Relaxed structures: Im-3m V(100) on Ima2 Ba2In2O5(100)

4 cells of V(100) on 1 of Ba2In2O5(100), with [010] along [001]; the film is strained by +2.5% and +0.0% in the plane and −1.2% along its normal. The learned potential PET-MAD placed the film on the substrate, for up to three pairs of terminations. DFT then relaxed up to 6 Å on each side of the interface, with the rest of the substrate held and the rest of the film rigid, and the same atoms of each slab alone.

The interface (Ba12In12O30V32), relaxed in r2SCAN+rVV10:
86
Lattice="5.9602 0 0 0 6.109 0 0 0 50.4" pbc="T T F"
O 3.001 3.656 6.5
In 2.968 5.389 7.202
O 2.933 0.383 8.789
O 5.782 2.768 9.27
Ba 3.045 2.927 9.479
Ba 5.94 0.22 9.599
O 1.51 4.613 11.239
In 5.941 3.1 11.318
O 4.454 4.67 11.283
In 2.954 0.003 11.547
O 1.485 1.521 11.512
O 4.424 1.51 11.566
Ba 2.98 3.143 13.237
Ba 0 6.021 13.237
O 5.802 3.382 13.701
O 2.821 5.782 13.701
In 3.132 0.379 15.591
O 5.184 0.802 15.591
O 2.204 2.253 15.591
In 0.152 2.676 15.591
O 5.802 3.382 17.482
O 2.821 5.782 17.482
Ba 2.98 3.143 17.946
Ba 0 6.021 17.946
O 4.464 1.501 19.63
O 1.484 1.553 19.63
In 2.951 0 19.764
In 5.931 3.055 19.764
O 1.484 4.556 19.899
O 4.464 4.608 19.899
Ba 0 0.088 21.582
Ba 2.98 2.966 21.582
O 2.821 0.327 22.046
O 5.802 2.727 22.046
In 0.152 3.433 23.937
O 2.204 3.856 23.937
O 5.184 5.307 23.937
In 3.132 5.73 23.937
O 2.821 0.327 25.828
O 5.802 2.727 25.828
Ba 0 0.088 26.292
Ba 2.98 2.966 26.292
O 1.479 4.574 28
O 4.432 4.588 27.987
In 2.951 6.102 28.042
O 1.492 1.528 28.248
O 4.454 1.482 28.239
In 5.932 3.043 28.203
Ba 2.967 3.079 29.941
Ba 5.929 5.971 29.935
O 5.893 3.335 30.337
O 2.95 5.896 30.33
In 2.937 6.075 32.31
O 5.917 2.976 33.376
V 1.313 4.344 33.85
V 1.319 1.627 33.863
V 4.554 1.627 33.864
V 4.558 4.343 33.85
V 2.937 6.04 35.093
V 2.936 2.989 35.19
V 5.917 6.04 35.17
V 5.917 2.994 35.42
V 1.475 1.423 36.687
V 4.398 1.422 36.687
V 1.477 4.562 36.681
V 4.396 4.562 36.681
V 2.936 6.048 38.133
V 2.936 2.993 38.188
V 5.916 2.993 38.222
V 5.915 6.048 38.179
V 1.444 1.467 39.611
V 4.425 1.467 39.611
V 1.444 4.521 39.611
V 4.425 4.521 39.611
V 2.934 2.993 41.118
V 5.914 2.993 41.118
V 2.934 6.048 41.118
V 5.914 6.048 41.118
V 1.444 1.464 42.604
V 4.425 1.464 42.604
V 1.444 4.518 42.604
V 4.425 4.518 42.604
V 2.933 2.988 43.91
V 5.913 2.988 43.91
V 2.933 6.043 43.91
V 5.913 6.043 43.91

The strained slab of Im-3m V(100) alone (V32), relaxed in r2SCAN+rVV10:
32
Lattice="5.9602 0 0 0 6.109 0 0 0 23.04" pbc="T T F"
V 1.44 1.466 6.548
V 4.42 1.466 6.548
V 1.44 4.52 6.548
V 4.42 4.52 6.548
V 2.93 2.994 7.806
V 5.91 2.994 7.806
V 2.93 6.049 7.806
V 5.91 6.049 7.806
V 1.441 1.468 9.286
V 4.421 1.468 9.286
V 1.441 4.523 9.286
V 4.421 4.523 9.286
V 2.932 2.997 10.792
V 5.912 2.997 10.792
V 2.932 6.051 10.792
V 5.912 6.051 10.792
V 1.443 1.47 12.23
V 4.423 1.47 12.23
V 1.443 4.524 12.23
V 4.423 4.524 12.23
V 2.932 2.996 13.738
V 5.912 2.996 13.738
V 2.932 6.051 13.738
V 5.912 6.051 13.738
V 1.443 1.467 15.224
V 4.423 1.467 15.224
V 1.443 4.521 15.224
V 4.423 4.521 15.224
V 2.931 2.991 16.53
V 5.912 2.991 16.53
V 2.931 6.046 16.53
V 5.912 6.046 16.53
